Relaxed point defects in HfTa2C2 (Immm)

Each is one defect in a periodic cell, named by the atoms that it adds and removes. Nearby atoms may have rearranged, and its site needn't be the most stable one. Unless it was free, the lattice is the bulk crystal's, which may come from another functional.

One interstitial H atom (C16HHf8Ta16), relaxed in r2SCAN with the lattice free:
41
Lattice="-12.8409 0 0 19.2614 4.3394 0 19.2614 0 -9.8235" pbc="T T T"
Hf 9.635 0.016 -9.768
Hf 16.056 0.016 -9.768
Hf 19.266 0.075 -9.773
Hf 32.107 4.297 -9.773
C 4.822 0.018 -8.13
C 8.028 0.018 -8.13
C 11.243 0.015 -8.13
C 14.448 0.015 -8.13
Ta 14.46 2.186 -7.967
Ta 17.66 2.186 -7.961
Ta 20.872 2.186 -7.961
Ta 24.072 2.186 -7.967
Ta 3.215 0.016 -6.663
Ta 6.425 0.017 -6.66
Ta 9.635 0.016 -6.663
Ta 12.845 0.015 -6.66
C 9.639 2.186 -6.496
C 12.845 2.186 -6.508
C 16.052 2.186 -6.496
C 19.266 2.186 -6.495
Hf 8.031 2.186 -4.854
Hf 11.241 2.186 -4.861
Hf 14.449 2.186 -4.861
Hf 17.66 2.186 -4.854
C 3.213 2.186 -3.224
C 6.425 2.186 -3.209
C 9.637 2.186 -3.224
C 12.845 2.186 -3.22
Ta -6.416 0.012 -3.062
Ta -3.206 0.016 -3.052
Ta 0.004 0.02 -3.062
Ta 3.215 0.016 -3.052
Ta 1.614 2.186 -1.758
Ta 11.236 2.186 -1.758
Ta 4.821 2.186 -1.741
Ta 8.028 2.186 -1.741
C -8.018 0.012 -1.589
C -4.814 0.012 -1.589
C -1.598 0.02 -1.589
C 1.607 0.02 -1.589
H 6.425 2.186 -0.191

One interstitial P atom (C30Hf15PTa30), relaxed in r2SCAN with the lattice free:
76
Lattice="0 0 9.8885 -8.0344 -6.5291 -4.9442 8.0344 -6.5291 4.9442" pbc="T T T"
C -6.394 -6.531 -3.322
Ta -4.834 -6.531 -1.826
C -4.826 -8.709 -1.65
C -4.826 -4.354 -1.65
Hf -3.215 -8.721 -0.008
Hf -3.215 -4.342 -0.008
C -4.826 -8.709 1.634
C -1.603 -8.697 1.624
C 1.621 -8.709 1.634
C -4.826 -4.354 1.634
C -1.603 -4.366 1.624
C 1.621 -4.354 1.634
Ta -1.603 -10.859 1.791
Ta 1.611 -10.883 1.808
Ta -4.834 -6.531 1.811
Ta -1.603 -6.531 1.79
Ta 1.629 -6.531 1.811
Ta -1.603 -2.204 1.791
Ta 1.611 -2.18 1.808
Ta -3.215 -8.682 3.09
Ta 0.009 -8.682 3.09
Ta 3.218 -8.709 3.121
Ta -3.215 -4.381 3.09
Ta 0.009 -4.381 3.09
Ta 3.218 -4.354 3.121
Ta -0.003 -0.002 3.094
C 0 -10.862 3.267
C -6.394 -6.531 3.306
C -3.212 -6.531 3.275
C 0.006 -6.531 3.275
C 3.189 -6.531 3.306
C 0 -2.201 3.267
Hf 1.61 -10.813 4.937
Hf -1.603 -10.629 4.937
Hf -8.023 -6.531 4.937
Hf -4.795 -6.531 4.937
Hf -1.603 -6.531 4.937
Hf 1.59 -6.531 4.937
Hf 4.817 -6.531 4.937
Hf -1.603 -2.434 4.937
Hf 1.61 -2.25 4.937
C 0 -10.862 6.606
C -3.212 -6.531 6.598
C 0.006 -6.531 6.598
C 3.189 -6.531 6.567
C 6.432 -6.531 6.579
C 0 -2.201 6.606
Ta -3.215 -8.682 6.783
Ta 0.009 -8.682 6.783
Ta 3.218 -8.709 6.752
Ta -3.215 -4.381 6.783
Ta 0.009 -4.381 6.783
Ta 3.218 -4.354 6.752
Ta -0.003 -0.002 6.779
Ta 4.832 -6.531 8.039
Ta -1.603 -10.859 8.082
Ta 1.611 -10.883 8.065
Ta -1.603 -6.531 8.083
Ta 1.629 -6.531 8.063
Ta -1.603 -2.204 8.082
Ta 1.611 -2.18 8.065
C -1.603 -8.697 8.249
C 1.621 -8.709 8.239
C 4.829 -8.731 8.212
C -1.603 -4.366 8.249
C 1.621 -4.354 8.239
C 4.829 -4.332 8.212
Hf 3.219 -8.779 9.881
Hf 0.01 -8.721 9.881
P 6.432 -6.531 9.881
Hf 0.01 -4.342 9.881
Hf 3.219 -4.284 9.881
C 4.829 -8.731 11.55
C 4.829 -4.332 11.55
Ta 4.832 -6.531 11.723
C 6.432 -6.531 13.183

One interstitial Ni atom (C30Hf15NiTa30), relaxed in r2SCAN with the lattice free:
76
Lattice="0 0 9.8926 -8.0363 -6.5199 -4.9463 8.0363 -6.5198 4.9463" pbc="T T T"
C -6.432 -6.527 -3.309
Ta -4.82 -6.537 -1.854
Ta -8.022 -6.524 -1.818
C -4.811 -8.698 -1.665
C -4.813 -4.37 -1.678
Hf -3.205 -8.698 -0.004
Hf -3.205 -4.581 -0.004
C 1.604 -8.698 1.629
C 1.604 -4.348 1.638
C -4.811 -8.698 1.656
C -1.6 -8.698 1.656
C -4.813 -4.37 1.669
C -1.598 -4.37 1.669
Ta -1.591 -10.859 1.846
Ta 1.612 -10.872 1.81
Ta -8.022 -6.524 1.81
Ta -4.82 -6.537 1.846
Ta -1.591 -6.537 1.846
Ta 1.612 -6.524 1.81
Ta -1.593 -2.178 1.841
Ta 1.596 -2.178 1.814
Ta -3.205 -8.698 3.126
Ta 0.029 -8.698 3.124
Ta 3.219 -8.698 3.097
Ta -3.205 -4.363 3.141
Ta 0.014 -4.352 3.128
Ta 3.216 -4.339 3.092
C 0.021 -10.868 3.3
C -6.432 -6.527 3.3
C -3.205 -6.533 3.306
C 0.021 -6.527 3.3
C 3.223 -6.506 3.268
C 0.022 -2.178 3.309
Hf -1.59 -10.869 4.942
Hf 1.627 -10.916 4.942
Ni 4.831 -8.698 4.942
Hf -4.821 -6.526 4.942
Hf -1.59 -6.526 4.942
Hf 1.627 -6.48 4.942
Hf 4.831 -6.295 4.942
Hf -1.592 -2.178 4.942
Hf 1.631 -2.178 4.942
C 0.021 -10.868 6.584
C -3.205 -6.533 6.579
C 0.021 -6.527 6.584
C 3.223 -6.506 6.616
C 6.439 -6.506 6.616
C 0.022 -2.178 6.575
Ta -3.205 -4.363 6.743
Ta -3.205 -8.698 6.758
Ta 0.029 -8.698 6.76
Ta 3.219 -8.698 6.787
Ta 0.014 -4.352 6.756
Ta 3.216 -4.339 6.792
Ta -1.591 -10.859 8.038
Ta -1.591 -6.537 8.038
Ta -1.593 -2.178 8.043
Ta 1.612 -10.872 8.074
Ta 1.612 -6.524 8.074
Ta 4.831 -6.512 8.088
Ta 1.596 -2.178 8.07
C -1.6 -8.698 8.228
C 4.831 -8.698 8.245
C -1.598 -4.37 8.215
C 1.604 -4.348 8.247
C 1.604 -8.698 8.256
C 4.831 -4.343 8.252
Hf -0.001 -12.999 9.888
Hf -0.005 -8.698 9.888
Hf 3.217 -8.698 9.888
Hf -0.001 -4.396 9.888
Hf 3.216 -4.349 9.888
C 4.831 -8.698 11.531
C 4.831 -4.343 11.525
Ta 4.831 -6.512 11.689
C 6.439 -6.506 13.161

One interstitial Co atom (C30CoHf15Ta30), relaxed in r2SCAN with the lattice free:
76
Lattice="0 0 9.8834 -8.0347 -6.5264 -4.9417 8.0347 -6.5264 4.9417" pbc="T T T"
C -6.432 -6.534 -3.304
Ta -4.821 -6.544 -1.854
Ta -8.021 -6.533 -1.816
C -4.808 -8.706 -1.664
C -4.813 -4.38 -1.684
Hf -3.205 -8.706 -0.004
Hf -0.007 -8.706 -0.004
Hf -3.205 -4.548 -0.004
C 1.607 -8.706 1.631
C 1.603 -4.353 1.638
C -4.808 -8.706 1.656
C -1.601 -8.706 1.656
C -4.813 -4.38 1.676
C -1.596 -4.38 1.676
Ta -1.589 -10.869 1.845
Ta 1.611 -10.88 1.808
Ta -8.021 -6.533 1.808
Ta -4.821 -6.544 1.845
Ta -1.589 -6.544 1.845
Ta 1.611 -6.533 1.808
Ta -1.615 -2.18 1.822
Ta 1.588 -2.18 1.81
Ta -3.205 -8.706 3.122
Ta 0.037 -8.706 3.123
Ta 3.24 -8.706 3.111
Ta -3.205 -4.372 3.146
Ta 0.014 -4.353 3.126
Ta 3.214 -4.343 3.088
C 0.022 -10.879 3.296
C -6.432 -6.534 3.296
C -3.205 -6.542 3.301
C 0.022 -6.534 3.296
C 3.221 -6.507 3.258
C 0.018 -2.18 3.302
Hf -1.588 -10.881 4.937
Hf 1.629 -10.932 4.937
Co 4.83 -8.706 4.937
Hf -4.821 -6.532 4.937
Hf -1.588 -6.532 4.937
Hf 1.629 -6.481 4.937
Hf 4.83 -6.339 4.937
Hf -1.591 -2.18 4.937
Hf 1.632 -2.18 4.937
C 0.022 -10.879 6.579
C -3.205 -6.542 6.573
C 0.022 -6.534 6.579
C 3.221 -6.507 6.617
C 6.439 -6.507 6.617
C 0.018 -2.18 6.573
Ta -3.205 -4.372 6.729
Ta 0.014 -4.353 6.749
Ta -3.205 -8.706 6.753
Ta 0.037 -8.706 6.752
Ta 3.24 -8.706 6.764
Ta 3.214 -4.343 6.787
Ta -1.589 -10.869 8.03
Ta -1.589 -6.544 8.03
Ta 1.611 -10.88 8.067
Ta 1.611 -6.533 8.067
Ta 4.83 -6.515 8.087
Ta -1.615 -2.18 8.052
Ta 1.588 -2.18 8.065
C -1.601 -8.706 8.219
C 1.607 -8.706 8.244
C 4.83 -8.706 8.244
C -1.596 -4.38 8.199
C 1.603 -4.353 8.237
C 4.83 -4.344 8.243
Hf -0.004 -13.008 9.879
Hf 3.216 -8.706 9.879
Hf -0.004 -4.405 9.879
Hf 3.214 -4.355 9.879
C 4.83 -8.706 11.514
C 4.83 -4.344 11.515
Ta 4.83 -6.515 11.671
C 6.439 -6.507 13.141

One interstitial O atom (C30Hf15OTa30), relaxed in r2SCAN with the lattice free:
76
Lattice="0 0 9.8242 -8.0276 -6.5093 -4.9121 8.0276 -6.5093 4.9121" pbc="T T T"
C -6.429 -6.522 -3.284
Ta -4.822 -6.518 -1.813
C -4.818 -8.688 -1.643
C -4.812 -4.347 -1.644
Hf -3.22 -8.688 -0.004
Hf -3.214 -4.414 -0.004
C -4.818 -8.688 1.635
C -1.609 -8.688 1.641
C 1.612 -8.688 1.641
C -4.812 -4.347 1.636
C -1.596 -4.344 1.628
C 1.599 -4.344 1.628
Ta -1.604 -10.848 1.801
Ta 1.607 -10.848 1.801
Ta -4.822 -6.518 1.804
Ta -1.604 -6.527 1.801
Ta 1.607 -6.527 1.801
Ta -1.605 -2.178 1.789
Ta 1.608 -2.178 1.789
Ta 0.001 -13.014 3.107
Ta -3.215 -8.688 3.104
Ta 0.001 -8.688 3.109
Ta 3.218 -8.688 3.104
Ta 0.001 -4.361 3.107
Ta -3.203 -4.348 3.1
Ta 3.206 -4.348 3.1
C 0.001 -2.178 3.243
C 0.001 -10.852 3.273
C -6.429 -6.522 3.276
C -3.212 -6.519 3.268
C 0.001 -6.523 3.273
C 3.215 -6.519 3.268
Hf -1.606 -10.857 4.908
Hf 1.609 -10.857 4.908
Hf -4.811 -6.452 4.908
Hf -1.606 -6.518 4.908
Hf 1.609 -6.518 4.908
Hf 4.814 -6.452 4.908
Hf -1.6 -2.178 4.908
Hf 1.603 -2.178 4.908
C 0.001 -10.852 6.543
C -3.212 -6.519 6.548
C 0.001 -6.523 6.543
C 3.215 -6.519 6.548
C 6.432 -6.522 6.54
C 0.001 -2.178 6.572
Ta 0.001 -13.014 6.709
Ta -3.215 -8.688 6.712
Ta 0.001 -8.688 6.706
Ta 3.218 -8.688 6.712
Ta 0.001 -4.361 6.709
Ta -3.203 -4.348 6.716
Ta 3.206 -4.348 6.716
Ta -1.604 -10.848 8.015
Ta 1.607 -10.848 8.015
Ta -1.604 -6.527 8.015
Ta 1.607 -6.527 8.015
Ta 4.824 -6.518 8.012
Ta -1.605 -2.178 8.027
Ta 1.608 -2.178 8.027
C -1.609 -8.688 8.175
C 1.612 -8.688 8.175
C 4.82 -8.688 8.181
C -1.596 -4.344 8.188
C 1.599 -4.344 8.188
C 4.815 -4.347 8.18
Hf 0.001 -12.947 9.82
Hf 0.001 -8.688 9.82
Hf 3.223 -8.688 9.82
Hf 0.001 -4.428 9.82
Hf 3.217 -4.414 9.82
O 0.001 -2.178 9.82
C 4.82 -8.688 11.459
C 4.815 -4.347 11.46
Ta 4.824 -6.518 11.628
C 6.432 -6.522 13.1

One interstitial F atom (C30FHf15Ta30), relaxed in r2SCAN with the lattice free:
76
Lattice="0 0 9.8594 -8.0384 -6.5059 -4.9297 8.0384 -6.5058 4.9297" pbc="T T T"
C -6.45 -6.489 -3.28
Ta -4.793 -6.489 -1.881
C -4.852 -8.644 -1.649
C -4.852 -4.335 -1.649
Hf -0.015 -12.995 -0.008
Hf -3.24 -8.693 -0.008
Hf -0.023 -8.643 -0.008
F -6.45 -6.489 -0.008
Hf -3.24 -4.285 -0.008
Hf -0.023 -4.335 -0.008
C -1.633 -8.653 1.632
C 1.589 -8.654 1.631
C -4.852 -8.644 1.633
C -4.852 -4.335 1.633
C -1.633 -4.325 1.632
C 1.589 -4.325 1.631
Ta -1.63 -10.814 1.804
Ta 1.589 -10.817 1.805
Ta -1.621 -6.489 1.811
Ta 1.589 -6.489 1.801
Ta -1.63 -2.165 1.804
Ta 1.589 -2.162 1.805
Ta -4.793 -6.489 1.866
Ta -3.231 -8.67 3.111
Ta -0.018 -8.652 3.11
Ta 3.196 -8.652 3.11
Ta -3.231 -4.308 3.111
Ta -0.018 -4.327 3.11
Ta 3.196 -4.327 3.11
C -0.009 -10.841 3.281
C -6.45 -6.489 3.265
C -3.229 -6.489 3.294
C -0.018 -6.489 3.274
C 3.196 -6.489 3.274
C -0.009 -2.138 3.281
Hf -1.621 -10.791 4.922
Hf 1.589 -10.587 4.922
Hf -4.846 -6.489 4.922
Hf -1.638 -6.489 4.922
Hf 1.589 -6.489 4.922
Hf 4.815 -6.489 4.922
Hf 1.589 -2.392 4.922
Hf -1.621 -2.187 4.922
C -0.009 -10.841 6.563
C -3.229 -6.489 6.55
C -0.018 -6.489 6.57
C 3.196 -6.489 6.57
C 6.407 -6.489 6.55
C -0.009 -2.138 6.563
Ta -3.231 -8.67 6.733
Ta -0.018 -8.652 6.734
Ta 3.196 -8.652 6.734
Ta -3.231 -4.308 6.733
Ta -0.018 -4.327 6.734
Ta 3.196 -4.327 6.734
Ta -1.63 -10.814 8.041
Ta 1.589 -10.817 8.04
Ta -1.621 -6.489 8.033
Ta 1.589 -6.489 8.043
Ta 4.798 -6.489 8.033
Ta 7.97 -6.489 7.978
Ta -1.63 -2.165 8.041
Ta 1.589 -2.162 8.04
C -1.633 -8.653 8.212
C 1.589 -8.654 8.213
C 4.811 -8.653 8.212
C -1.633 -4.325 8.212
C 1.589 -4.325 8.213
C 4.811 -4.325 8.212
Hf 3.201 -8.643 9.852
Hf 3.201 -4.335 9.852
C 4.811 -8.653 11.491
C 4.811 -4.325 11.491
Ta 4.798 -6.489 11.67
Ta 7.97 -6.489 11.726
C 6.407 -6.489 13.153
